Relaxed structures: Fm-3m Ag(111) on P-3m1 AgScSe2(10-10)

7 cells of Ag(111) on 2 of AgScSe2(10-10), with [12-3] along [1-21-3]; the film is strained by +1.7% and −0.4% in the plane and −0.3% along its normal. The learned potential PET-MAD placed the film on the substrate, for up to three pairs of terminations. DFT then relaxed up to 6 Å on each side of the interface, with the rest of the substrate held and the rest of the film rigid, and the same atoms of each slab alone.

The interface (Ag49Sc14Se28), relaxed in r2SCAN+rVV10:
91
Lattice="3.8851 6.591 0 -3.8851 6.591 0 0 0 48" pbc="T T F"
Se -1.942 8.192 7.151
Se 1.943 8.192 7.151
Sc -0.001 2.927 8.334
Sc -0.001 9.518 8.334
Ag -0.004 6.527 8.392
Ag -0.004 13.118 8.392
Se -1.944 4.685 9.246
Se 1.941 4.685 9.246
Se 0 1.694 10.63
Se 0 8.285 10.63
Ag -1.945 6.482 11.57
Ag 1.94 6.482 11.57
Sc -1.943 9.883 11.631
Sc 1.942 9.883 11.631
Se 0 4.833 12.743
Se 0 11.424 12.743
Se -1.942 8.349 13.865
Se 1.942 8.349 13.865
Ag 0 0 14.986
Sc 0 3.295 14.986
Ag 0 6.591 14.986
Sc 0 9.886 14.986
Se -1.942 4.833 16.108
Se 1.942 4.833 16.108
Se 0 1.758 17.229
Se 0 8.349 17.229
Sc -1.942 3.295 18.351
Sc 1.943 3.295 18.351
Ag -1.942 6.591 18.351
Ag 1.942 6.591 18.351
Se 0 4.833 19.472
Se 0 11.424 19.472
Se -1.942 8.349 20.594
Se 1.942 8.349 20.594
Ag 0 0 21.715
Sc 0 3.295 21.715
Ag 0 6.591 21.715
Sc 0 9.886 21.715
Se -1.942 4.833 22.837
Se 1.942 4.833 22.837
Se 0 1.758 23.958
Se 0 8.349 23.958
Sc -1.942 3.326 25.027
Sc 1.943 3.315 25.037
Ag -1.939 6.7 25.226
Ag 1.94 6.677 25.194
Se -0.001 4.891 26.08
Se 0.002 11.489 26.079
Se -1.944 8.406 27.45
Se 1.931 8.45 27.369
Sc 0.015 3.517 28.271
Sc 0 10.14 28.283
Ag -0.176 0.67 29.189
Se 1.935 5.085 29.215
Ag 0.075 7.353 29.243
Se -1.915 5.009 29.346
Ag -1.393 3.311 31.424
Ag 1.909 7.162 31.468
Ag -0.294 9.011 31.488
Ag 0.228 11.858 31.545
Ag 0.807 1.515 31.575
Ag 1.359 4.263 31.614
Ag -0.863 6.229 31.622
Ag 0.823 10.258 33.84
Ag -0.859 1.797 33.853
Ag -0.293 4.585 33.868
Ag 2.498 5.56 33.867
Ag -2.52 6.488 33.903
Ag 0.282 7.421 33.872
Ag -1.928 9.315 33.892
Ag 0.291 3.027 36.208
Ag -1.929 4.91 36.208
Ag 0.846 5.851 36.208
Ag 3.621 6.793 36.208
Ag -1.374 7.735 36.208
Ag 1.401 8.676 36.208
Ag -0.819 10.559 36.208
Ag 0.853 1.45 38.547
Ag -1.367 3.333 38.547
Ag 1.408 4.274 38.547
Ag -0.812 6.157 38.547
Ag 1.963 7.099 38.547
Ag -0.257 8.982 38.547
Ag 0.298 11.807 38.547
Ag -0.807 1.763 40.895
Ag -0.253 4.588 40.895
Ag 2.523 5.529 40.895
Ag -2.472 6.471 40.895
Ag 0.302 7.412 40.895
Ag -1.917 9.296 40.895
Ag 0.857 10.237 40.895

The strained slab of Fm-3m Ag(111) alone (Ag35), relaxed in r2SCAN+rVV10:
35
Lattice="3.8851 6.591 0 -3.8851 6.591 0 0 0 22.4" pbc="T T F"
Ag 0.8 1.464 6.518
Ag -1.42 3.346 6.516
Ag 1.352 4.288 6.518
Ag -0.868 6.172 6.519
Ag 1.907 7.113 6.519
Ag -0.31 8.999 6.517
Ag 0.242 11.819 6.521
Ag -0.847 1.763 8.865
Ag -0.297 4.587 8.865
Ag 2.479 5.53 8.866
Ag -2.513 6.476 8.866
Ag 0.262 7.413 8.867
Ag -1.958 9.298 8.865
Ag 0.816 10.238 8.866
Ag 0.284 3.007 11.197
Ag -1.936 4.89 11.197
Ag 0.839 5.832 11.197
Ag 3.614 6.773 11.197
Ag -1.381 7.715 11.197
Ag 1.394 8.656 11.197
Ag -0.826 10.54 11.197
Ag -1.375 3.313 13.536
Ag 1.4 4.255 13.536
Ag -0.82 6.138 13.536
Ag 1.955 7.079 13.536
Ag -3.04 8.021 13.536
Ag -0.265 8.963 13.536
Ag 0.29 11.787 13.536
Ag -0.815 1.743 15.883
Ag -0.26 4.568 15.883
Ag 2.515 5.51 15.883
Ag -2.48 6.451 15.883
Ag 0.295 7.393 15.883
Ag -1.925 9.276 15.883
Ag 0.85 10.217 15.883
